Relaxed structures: amorphous Si52K30P18 oxide

A learned potential made each cell by melting and quenching, and DFT then relaxed it at 0 K.

A cell of the glass, with its volume free (K11O63P7Si20), relaxed in r2SCAN+rVV10:
101
Lattice="11.6254 0 0 0 11.6254 0 0 0 11.6254" pbc="T T T"
O 1.111 0.964 0.025
Si 9.971 4.865 0.04
O 10.996 5.842 0.841
K 8.318 9.687 0.842
O 2.179 4.028 0.916
O 8.787 4.44 1.084
K 3.373 11.287 1.13
O 10.843 8.518 1.205
K 11.23 1.905 1.849
Si 10.524 7.052 1.808
O 6.519 5.469 1.867
O 8.877 6.937 1.9
O 1.534 9.67 1.852
O 3.836 2.081 1.965
Si 8.131 5.505 2.137
Si 0.003 9.698 2.108
Si 3.019 3.386 2.191
O 10.641 10.987 2.169
K 2.621 7.275 2.366
O 4.008 4.671 2.6
O 6.411 10.596 2.617
Si 5.486 5.066 3.09
O 11.292 6.83 3.224
O 1.834 3.264 3.342
O 8.716 10.18 3.519
O 8.471 5.076 3.651
O 11.121 9.288 3.705
P 7.263 10.475 3.814
O 9.599 0.935 3.913
O 6.235 3.84 3.882
O 5.377 6.433 3.948
Si 10.29 10.982 3.953
O 0.277 11.612 4.207
K 4.798 1.476 4.399
Si 11.422 7.874 4.525
Si 7.596 4.216 4.75
Si 1.297 2.811 4.798
O 11.282 2.798 4.76
O 1.43 7.908 4.794
O 7.086 0.044 4.886
O 6.711 9.441 4.935
Si 9.856 1.991 5.093
O 8.611 3.031 5.158
O 3.967 8.241 5.152
O 2.037 1.434 5.281
Si 4.802 6.865 5.407
O 2.34 10.338 5.399
Si 1.297 11.588 5.44
Si 2.52 8.761 5.634
O 10.026 10.613 5.607
O 3.702 5.699 5.75
O 10.575 7.545 5.772
O 1.679 3.972 5.859
O 7.203 5.143 5.944
P 6.352 10.65 6.003
O 4.917 10.986 6.032
K 10.599 5.112 6.186
O 5.393 2.948 6.436
O 9.992 1.375 6.581
O 5.877 7.016 6.565
Si 2.72 4.863 6.695
Si 10.508 11.441 6.941
O 0.538 11.51 6.861
O 2.362 8.36 7.237
O 7.125 10.567 7.254
O 1.669 5.943 7.396
Si 6.858 5.909 7.42
K 8.997 8.614 7.524
P 5.074 3.452 7.799
O 3.523 3.99 7.791
O 8.486 5.547 7.864
O 5.829 4.807 8.147
P 1.907 7.247 8.224
O 10.015 10.935 8.337
K 7.947 1.195 8.412
O 10.574 4.097 8.625
K 4.562 11.404 8.574
O 6.934 7.106 8.688
O 5.221 2.503 8.938
O 3.254 6.849 8.977
O 5.102 8.904 9.034
Si 9.017 4.631 9.082
O 0.793 7.638 9.074
O 0.533 2.05 9.447
O 2.27 0.202 9.545
O 8.163 3.419 9.563
P 6.135 8.036 9.64
Si 11.545 3.523 9.771
K 0.276 10.038 9.969
O 1.19 4.514 10.06
P 1.679 1.316 10.317
O 9.398 5.626 10.369
O 2.771 2.484 10.488
P 3.742 6.584 10.462
O 5.262 6.815 10.456
O 3.698 5.009 10.613
O 7.061 8.6 10.649
K 6.178 3.872 11.018
Si 2.44 4.009 10.954
O 10.753 3.505 11.216
O 2.949 7.289 11.466

A cell of the glass, with its volume free (K12O61P6Si20), relaxed in r2SCAN+rVV10:
99
Lattice="11.648 0 0 0 11.648 0 0 0 11.648" pbc="T T T"
O 8.406 9.184 0.198
O 3.653 5.208 0.267
O 5.142 1.072 0.358
O 1.045 5.189 0.442
Si 8.874 1.317 0.454
O 7.832 0.089 0.561
Si 5.221 9.27 0.577
K 11.078 7.522 0.887
P 7.708 7.927 0.961
O 9.771 4.441 1.179
P 8.647 3.507 1.401
O 4.314 10.352 1.352
Si 4.218 0.328 1.473
O 2.683 0.899 1.515
O 6.356 8.614 1.552
O 9.21 2.011 1.925
O 7.385 3.905 2.062
K 5.371 5.752 2.143
O 8.584 7.532 2.076
K 0.227 4.643 2.949
O 4.508 0.762 3.031
O 0.155 9.351 2.966
Si 2.886 1.346 3.137
O 3.005 2.962 3.253
K 11.048 0.237 3.453
O 11.421 7.072 4.024
O 1.946 0.631 4.157
O 5.353 7.292 4.232
P 11.344 8.557 4.15
O 3.636 5.265 4.251
K 3.023 9.8 4.444
Si 3.011 3.796 4.669
O 10.13 4.221 4.737
K 8.065 7.061 4.65
O 9.898 9.061 4.688
K 6.378 1.182 4.921
Si 4.56 6.3 5.127
O 1.623 3.893 5.368
O 0.383 9.083 5.528
O 5.371 10.411 5.524
O 4.225 3.08 5.61
O 5.483 5.338 6.114
Si 10.53 9.815 6.083
O 10.572 11.372 6.061
P 9.848 3.978 6.162
O 7.668 9.444 6.226
K 0.812 1.604 6.329
O 3.531 6.969 6.27
O 9.774 2.352 6.376
K 0.832 6.194 6.364
O 8.34 4.411 6.454
P 6.249 9.728 6.506
Si 4.967 3.954 6.768
O 5.633 8.35 7.06
O 10.712 4.524 7.257
O 3.165 9.265 7.343
O 6.253 3.176 7.363
Si 4.107 7.947 7.412
O 10.093 9.094 7.487
O 8.038 0.645 7.564
Si 9.275 1.69 7.781
Si 7.589 4.034 7.893
O 6.102 10.564 7.897
O 3.89 4.254 7.962
O 0.791 8.752 8.348
O 1.837 11.274 8.258
Si 2.08 9.683 8.46
O 8.573 2.913 8.604
O 10.476 1.121 8.7
O 2.321 2.208 8.668
Si 7.077 11.591 8.651
O 7.315 5.238 8.836
K 7.803 7.719 8.847
O 4.094 7.369 8.94
Si 10.889 8.908 8.916
Si 3.218 3.475 9.188
Si 2.139 0.757 9.384
O 6.146 0.946 9.535
O 8.072 10.827 9.714
O 10.368 7.717 9.784
O 10.928 10.352 9.75
O 2.713 9.36 9.937
Si 10.983 0.284 9.995
O 2.227 4.467 9.996
K 10.245 5.005 9.995
O 3.544 0.392 10.097
O 4.41 2.841 10.123
O 0.853 0.764 10.349
Si 3.35 7.911 10.292
Si 4.849 1.299 10.429
O 2.188 6.859 10.693
K 6.221 4.652 11.021
O 6.055 10.075 11.083
Si 7.627 10.461 11.226
O 10.14 0.753 11.304
P 2.299 5.379 11.323
O 8.266 2.764 11.591
O 7.279 6.948 11.572
O 4.338 8.108 11.554

A cell of the glass, with its volume free (K11O61P7Si19), relaxed in r2SCAN+rVV10:
98
Lattice="11.4756 0 0 0 11.4756 0 0 0 11.4756" pbc="T T T"
O 4.865 8.342 0.092
O 7.764 10.362 0.086
Si 1.616 10.487 0.13
O 4.295 6.007 0.446
Si 3.756 4.509 0.561
Si 4.534 9.847 0.58
P 6.587 11.102 0.659
O 0.446 11.333 0.723
K 10.037 9.152 0.963
O 2.993 10.036 0.978
O 6.802 0.972 1.211
O 9.349 4.034 1.212
O 0.988 2.981 1.511
O 5.734 10.15 1.715
O 3.357 4.029 2.042
O 6.13 4.453 2.003
O 9.545 6.898 2.198
K 6.159 7.118 2.224
O 2.923 1.343 2.342
O 0.635 7.087 2.349
Si 2.375 2.794 2.476
Si 9.535 4.108 2.797
K 11.273 0.619 2.976
P 10.759 6.553 2.96
O 10.861 5.001 3.19
O 0.424 9.654 3.311
O 9.621 2.582 3.383
Si 6.736 4.156 3.386
K 5.212 0.666 3.495
O 8.295 4.768 3.577
Si 0.821 8.201 3.656
O 7.011 2.592 3.926
O 1.881 3.195 4.007
O 8.515 0.354 4.283
K 2.279 11.292 4.261
Si 8.435 1.99 4.357
O 10.976 7.275 4.351
O 2.121 7.881 4.518
O 4.181 9.684 4.492
O 6.074 4.929 4.661
O 4.518 7.021 4.869
Si 3.595 8.369 5.081
O 8.358 9.456 5.245
O 3.514 4.593 5.307
O 3.657 2.059 5.397
P 2.69 3.208 5.383
Si 4.81 5.535 5.426
P 8.008 10.862 5.512
O 8.842 2.412 5.894
O 6.645 11.325 5.879
O 0.584 11.226 6.219
K 8.27 5.647 6.291
O 1.704 3.347 6.474
O 3.307 8.584 6.707
O 9.015 11.367 6.689
K 10.639 8.904 6.804
O 5.417 5.705 6.949
K 4.281 11.41 6.884
Si 9.311 1.434 7.096
O 10.877 1.617 7.476
P 0.383 0.31 7.581
O 3.123 6.224 7.968
O 1.754 0.928 8.077
Si 2.976 7.874 8.102
O 10.043 6.326 8.213
O 7.646 4.176 8.306
K 0.845 4.741 8.286
Si 4.573 5.524 8.318
O 8.428 1.743 8.441
O 4.415 3.948 8.619
O 1.416 8.115 8.571
O 11.254 10.921 8.637
P 7.725 2.971 9.126
O 3.973 8.365 9.27
O 3.869 1.582 9.415
K 6.765 8.927 9.468
Si 2.338 1.078 9.601
O 6.37 2.362 9.559
O 5.154 6.269 9.628
P 9.907 6.802 9.626
Si 4.799 2.858 9.75
O 9.209 8.092 9.868
Si 1.184 7.809 10.177
O 11.36 6.82 10.291
O 2.364 11.118 10.282
O 1.392 2.108 10.391
O 8.604 3.115 10.418
O 9.221 5.676 10.534
K 9.895 0.463 10.645
O 2.47 7.023 10.709
Si 4.125 7.158 10.666
O 11.141 3.87 10.82
Si 9.596 4.227 11.131
O 0.911 9.091 11.077
O 5.329 10.954 11.07
O 4.666 3.414 11.231
O 2.3 4.393 11.182
Si 1.104 3.336 11.414

A cell of the glass, with its volume free (K11O61P7Si19), relaxed in r2SCAN+rVV10:
98
Lattice="11.5821 0 0 0 11.5821 0 0 0 11.5821" pbc="T T T"
Si 4.467 3.605 0.117
K 2.085 0.085 0.204
K 9.518 1.451 0.194
O 3.939 9.252 0.322
P 6.325 1.484 0.423
O 8.3 4.817 0.38
O 4.809 2.04 0.463
O 5.63 4.557 0.648
O 3.086 3.877 0.897
O 0.593 4.105 1.037
O 9.742 10.392 1.034
O 6.402 0.167 1.098
Si 7.135 4.215 1.205
O 7.092 2.546 1.359
Si 3.966 9.197 1.915
Si 1.907 3.856 1.989
K 10.088 5.518 2.007
Si 9.419 9.416 2.233
O 7.861 8.992 2.302
O 10.352 8.062 2.541
O 2.668 8.345 2.465
O 5.311 8.595 2.548
O 3.764 10.722 2.453
O 1.784 2.43 2.725
O 9.879 2.22 2.758
O 7.111 4.747 2.787
O 2.176 4.998 3.101
O 4.691 5.796 3.337
Si 6.702 8.618 3.354
K 7.664 0.925 3.615
O 9.912 10.07 3.704
Si 6.252 5.649 3.785
O 1.815 0.107 3.867
O 6.913 7.12 3.956
Si 2.241 8.363 4.037
Si 3.272 10.99 3.974
Si 1.457 1.673 4.134
P 10.267 2.78 4.104
O 10.85 4.178 4.065
Si 3.277 5.604 4.11
Si 10.695 8.659 4.055
O 0.689 8.633 4.31
O 6.681 9.718 4.55
O 11.538 1.821 4.638
O 2.694 6.982 4.732
O 3.118 9.552 4.719
O 4.325 0.339 4.762
O 9.239 2.566 5.203
O 9.887 7.765 5.16
O 2.508 2.139 5.297
O 6.253 4.941 5.277
O 3.62 4.711 5.418
Si 3.901 1.491 5.825
O 5.109 2.58 5.815
Si 5.028 4.188 6.025
K 9.307 5.175 5.969
P 7.078 10.084 6.078
O 7.842 11.361 6.075
O 8.018 8.822 6.442
P 9.562 8.449 6.603
O 10.44 9.646 6.666
K 10.379 0.599 6.81
O 5.879 9.985 6.935
O 3.777 0.908 7.323
K 3.957 8.42 7.383
O 2.218 10.494 7.456
O 5.081 4.459 7.626
O 9.663 7.385 7.626
K 7.415 1.965 8.05
O 2.718 3.383 8.022
P 2.728 0.079 8.215
O 0.047 3.43 8.16
O 1.472 1.125 8.315
O 9.242 4.34 8.375
Si 1.417 2.696 8.681
Si 3.84 4.354 8.673
O 3.133 5.798 8.819
K 0.317 9.028 8.795
P 10.23 3.436 9.002
O 9.863 2.011 9.206
O 3.345 11.505 9.553
O 5.287 8.3 9.75
O 2.535 8.08 9.882
K 6.439 10.576 9.874
K 8.521 6.632 9.982
O 4.298 3.8 10.101
Si 2.553 6.468 10.189
O 8.991 10.647 10.227
O 1.446 2.985 10.303
O 10.699 4.1 10.402
O 6.82 1.63 10.6
O 1.217 5.678 10.61
Si 4.07 8.166 10.694
O 11.45 10.707 10.838
Si 0.62 4.219 10.999
O 10.161 8.504 10.974
P 10.108 10.015 11.01
O 3.729 6.616 11.315

A cell of the glass, with its volume free (K11O63P7Si20), relaxed in r2SCAN+rVV10:
101
Lattice="11.9539 0 0 0 11.9539 0 0 0 11.9539" pbc="T T T"
O 5.275 2.074 0.124
O 5.103 4.913 0.118
O 1.918 5.836 0.347
O 7.432 8.24 0.442
K 5.586 11.395 0.429
Si 8.44 2.425 0.733
O 8.748 6.137 0.738
P 8.802 7.758 0.739
K 10.598 10.67 0.872
O 7.618 3.786 1.044
O 7.798 1.029 1.18
O 9.884 2.565 1.466
P 2.243 9.701 1.492
O 1.849 8.143 1.561
Si 5.025 5.339 1.667
Si 2.339 6.616 1.706
Si 7.9 5.202 1.76
O 3.954 6.537 1.906
O 9.554 8.21 1.947
O 1.093 10.463 2.046
O 6.482 5.908 2.11
O 3.6 9.896 2.089
O 7.641 10.629 2.438
O 4.664 4.023 2.49
Si 7.955 0.185 2.593
O 11.948 1.761 2.866
Si 10.354 1.892 2.879
K 5.986 8.684 2.865
O 9.562 0.463 3.019
O 1.595 5.911 2.954
O 2.578 2.497 3.067
O 8.765 5.011 3.09
O 6.96 1.059 3.541
Si 3.831 3.327 3.67
Si 1.173 2.231 3.916
K 10.787 6.838 3.913
O 9.855 2.839 4.096
O 0.734 3.812 4.354
Si 8.785 4.017 4.373
Si 1.724 5.097 4.366
O 4.856 2.409 4.497
K 9.402 9.723 4.45
K 2.156 10.777 4.533
O 3.227 4.535 4.599
Si 6.41 2.049 4.657
O 7.352 3.359 4.692
O 0.667 8.506 5.016
O 1.37 1.269 5.125
O 9.355 4.996 5.505
O 1.237 6.093 5.541
O 7.355 10.831 5.546
O 6.52 5.861 5.735
P 1.355 7.644 6.032
O 6.458 1.225 6.068
O 9.98 7.938 6.299
P 7.394 0.031 6.448
O 2.752 7.99 6.376
O 8.816 0.683 6.483
K 0.703 2.913 7.03
Si 9.372 4.745 7.105
P 6.441 5.472 7.146
O 9.732 3.173 7.225
O 5.824 3.958 7.269
O 0.473 7.52 7.352
Si 10.768 7.3 7.478
Si 9.755 1.568 7.556
O 11.159 0.948 7.697
O 10.534 5.672 7.734
O 7.932 5.142 7.763
K 11.743 10.459 7.777
O 6.93 11.623 7.878
O 5.776 6.33 8.172
K 4.258 8.721 8.348
O 5.281 1.621 8.541
Si 5.143 3.227 8.531
O 3.513 3.608 8.5
O 8.742 1.55 8.846
O 10.496 7.998 8.955
Si 5.951 0.226 9.107
O 1.91 10.143 9.254
O 1.36 2.8 9.529
O 4.925 11.147 9.649
P 2.498 3.709 9.7
O 2.085 5.217 9.743
O 5.701 3.765 9.949
K 2.691 0.464 10.287
O 7.085 0.547 10.289
P 8.571 1.007 10.267
K 7.093 6.189 10.345
O 2.235 7.733 10.45
Si 11.012 7.866 10.468
Si 1.647 9.286 10.521
O 9.527 0 10.742
O 11.866 6.491 10.689
Si 1.526 6.324 10.806
O 0.031 9.1 10.888
O 3.302 3.402 10.976
O 8.61 2.358 11.075
Si 4.946 3.412 11.387
O 9.693 7.958 11.397
O 2.341 9.959 11.873
